Relaxed structures: Im-3m Ta(110) on Fm-3m ZrO2(111)

9 cells of Ta(110) on 6 of ZrO2(111), with [3-3-1] along [10-1]; the film is strained by +1.5% and −4.3% in the plane and +2.0% along its normal. The learned potential PET-MAD placed the film on the substrate, for up to three pairs of terminations. DFT then relaxed up to 6 Å on each side of the interface, with the rest of the substrate held and the rest of the film rigid, and the same atoms of each slab alone.

The interface (O84Ta45Zr42), relaxed in r2SCAN+rVV10:
171
Lattice="-7.1852 0 0 1.7963 -9.3339 0 0 0 44.8" pbc="T T F"
O -5.386 -7.259 7.127
O -1.793 -7.259 7.127
O -3.59 -4.148 7.127
O 0.003 -4.148 7.127
O -5.386 -1.037 7.127
O -1.793 -1.037 7.127
Zr -3.594 -6.231 7.921
Zr -0.002 -6.231 7.921
Zr -5.391 -3.12 7.921
Zr -1.798 -3.12 7.921
Zr -3.594 -0.008 7.921
Zr -0.002 -0.008 7.921
O -3.591 -8.299 8.661
O 0.002 -8.299 8.661
O -5.387 -5.188 8.661
O -1.794 -5.188 8.661
O -3.591 -2.076 8.661
O 0.002 -2.076 8.661
O -3.592 -6.225 10.069
O 0.001 -6.225 10.069
O -5.388 -3.113 10.069
O -1.796 -3.113 10.069
O -3.592 -0.002 10.069
O 0.001 -0.002 10.069
Zr -3.597 -8.299 10.814
Zr -0.004 -8.299 10.814
Zr -5.393 -5.188 10.814
Zr -1.801 -5.188 10.814
Zr -3.597 -2.076 10.814
Zr -0.005 -2.076 10.814
O -5.388 -7.261 11.543
O -1.796 -7.261 11.543
O -3.592 -4.15 11.543
O 0.001 -4.15 11.543
O -5.388 -1.039 11.543
O -1.796 -1.039 11.543
O -3.593 -8.297 13.013
O 0 -8.297 13.013
O -5.389 -5.186 13.013
O -1.796 -5.186 13.013
O -3.593 -2.074 13.013
O 0 -2.074 13.013
Zr -5.389 -7.26 13.747
Zr -1.796 -7.26 13.747
Zr -3.593 -4.148 13.747
Zr 0 -4.148 13.747
Zr -5.389 -1.037 13.747
Zr -1.796 -1.037 13.747
O -3.593 -6.223 14.48
O 0 -6.223 14.48
O -5.389 -3.111 14.48
O -1.796 -3.111 14.48
O -3.593 0 14.48
O 0 0 14.48
O -5.389 -7.26 15.947
O -1.796 -7.26 15.947
O -3.593 -4.148 15.947
O 0 -4.148 15.947
O -5.389 -1.037 15.947
O -1.796 -1.037 15.947
Zr -3.593 -6.223 16.68
Zr 0 -6.223 16.68
Zr -5.389 -3.111 16.68
Zr -1.796 -3.111 16.68
Zr -3.593 0 16.68
Zr 0 0 16.68
O -3.593 -8.297 17.413
O 0 -8.297 17.413
O -5.389 -5.186 17.413
O -1.796 -5.186 17.413
O -3.593 -2.074 17.413
O 0 -2.074 17.413
O -3.593 -6.223 18.88
O 0 -6.223 18.88
O -5.389 -3.111 18.88
O -1.796 -3.111 18.88
O -3.593 0 18.88
O 0 0 18.88
Zr -3.593 -8.297 19.613
Zr 0 -8.297 19.613
Zr -5.389 -5.186 19.613
Zr -1.796 -5.186 19.613
Zr -3.593 -2.074 19.613
Zr 0 -2.074 19.613
O -5.389 -7.26 20.347
O -1.796 -7.26 20.347
O -3.593 -4.148 20.347
O 0 -4.148 20.347
O -5.389 -1.037 20.347
O -1.796 -1.037 20.347
O -3.527 -8.332 21.806
O -0.088 -8.254 21.797
O -5.383 -5.12 21.783
O -3.659 -2.098 21.756
O 0.085 -2.126 21.815
O -1.78 -5.197 21.905
Zr -5.418 -7.284 22.535
Zr 0.062 -4.161 22.527
Zr -5.372 -1.06 22.495
Zr -1.796 -0.979 22.499
Zr -1.821 -7.261 22.58
Zr -3.56 -4.154 22.623
O 1.762 -9.311 23.155
O -1.836 -2.903 23.215
O -3.738 -6.322 23.287
O 0.102 -6.195 23.286
O -3.598 -0.114 23.309
O -5.274 -3.174 23.452
O -1.727 -7.311 24.725
O -2.912 -4.526 24.7
O -0.173 -4.082 24.724
O -5.55 -0.952 24.771
O -5.513 -7.385 24.922
O -1.735 -0.817 24.888
Zr -1.817 -2.912 25.399
Zr -3.587 -6.258 25.53
Zr 0.014 -6.038 25.472
Zr -3.671 -0.101 25.479
Zr -5.318 -9.3 25.57
Zr -5.65 -3.003 25.63
O -5.292 -5.026 25.844
O -3.697 -2.309 25.847
O -3.53 -8.234 26.487
O -0.156 -2.073 26.607
O -1.585 -5.739 26.864
O -0.763 -8.442 26.969
Ta -5.421 -4.868 28.022
Ta -3.584 -2.589 28.021
Ta -0.873 -3.723 28.196
Ta -4.832 -7.804 28.282
Ta -0.284 -6.868 28.32
Ta -1.532 -0.551 28.282
Ta -2.377 -8.945 28.36
Ta -6.105 -1.636 28.383
Ta -2.9 -5.671 28.47
Ta 0.009 -8.38 30.641
Ta -5.178 -6.286 30.618
Ta -0.59 -5.235 30.609
Ta -3.192 -4.156 30.649
Ta -5.788 -3.199 30.613
Ta -1.175 -2.158 30.593
Ta -3.782 -1.149 30.636
Ta -2.593 -7.33 30.668
Ta -6.367 -0.058 30.657
Ta -2.277 -8.877 33.007
Ta -4.872 -7.84 33.007
Ta -0.281 -6.802 33.007
Ta -2.876 -5.765 33.007
Ta -5.471 -4.728 33.007
Ta -0.88 -3.691 33.007
Ta -3.475 -2.654 33.007
Ta -6.069 -1.617 33.007
Ta -1.479 -0.58 33.007
Ta 0.02 -8.359 35.403
Ta -2.575 -7.322 35.403
Ta -5.17 -6.285 35.403
Ta -0.579 -5.248 35.403
Ta -3.174 -4.211 35.403
Ta -5.768 -3.174 35.403
Ta -1.178 -2.137 35.403
Ta -3.773 -1.1 35.403
Ta -6.367 -0.062 35.403
Ta -2.269 -8.879 37.664
Ta -4.864 -7.842 37.664
Ta -0.274 -6.805 37.664
Ta -2.868 -5.768 37.664
Ta -5.463 -4.731 37.664
Ta -0.872 -3.694 37.664
Ta -3.467 -2.657 37.664
Ta -6.062 -1.62 37.664
Ta -1.471 -0.583 37.664

The strained slab of Im-3m Ta(110) alone (Ta45), relaxed in r2SCAN+rVV10:
45
Lattice="-7.1852 0 0 1.7963 -9.3339 0 0 0 22.4" pbc="T T F"
Ta -2.317 -8.835 6.556
Ta -4.912 -7.797 6.555
Ta -0.32 -6.761 6.555
Ta -2.915 -5.723 6.556
Ta -5.51 -4.686 6.556
Ta -0.919 -3.649 6.556
Ta -3.514 -2.612 6.556
Ta -6.109 -1.575 6.555
Ta -1.517 -0.538 6.556
Ta -0.019 -8.316 8.832
Ta -2.614 -7.279 8.832
Ta -5.209 -6.242 8.832
Ta -0.618 -5.205 8.832
Ta -3.213 -4.168 8.832
Ta -5.808 -3.131 8.832
Ta -1.217 -2.094 8.832
Ta -3.812 -1.057 8.832
Ta -6.406 -0.019 8.832
Ta -2.316 -8.835 11.201
Ta -4.91 -7.798 11.201
Ta -0.32 -6.761 11.201
Ta -2.914 -5.724 11.201
Ta -5.509 -4.686 11.201
Ta -0.918 -3.649 11.201
Ta -3.513 -2.612 11.201
Ta -6.108 -1.575 11.201
Ta -1.517 -0.538 11.201
Ta -0.019 -8.318 13.597
Ta -2.613 -7.28 13.597
Ta -5.208 -6.243 13.597
Ta -0.618 -5.206 13.597
Ta -3.212 -4.169 13.597
Ta -5.807 -3.132 13.597
Ta -1.216 -2.095 13.597
Ta -3.811 -1.058 13.597
Ta -6.406 -0.021 13.597
Ta -2.308 -8.838 15.857
Ta -4.903 -7.801 15.857
Ta -0.312 -6.763 15.857
Ta -2.907 -5.726 15.857
Ta -5.501 -4.689 15.857
Ta -0.911 -3.652 15.857
Ta -3.506 -2.615 15.857
Ta -6.1 -1.578 15.857
Ta -1.51 -0.541 15.857
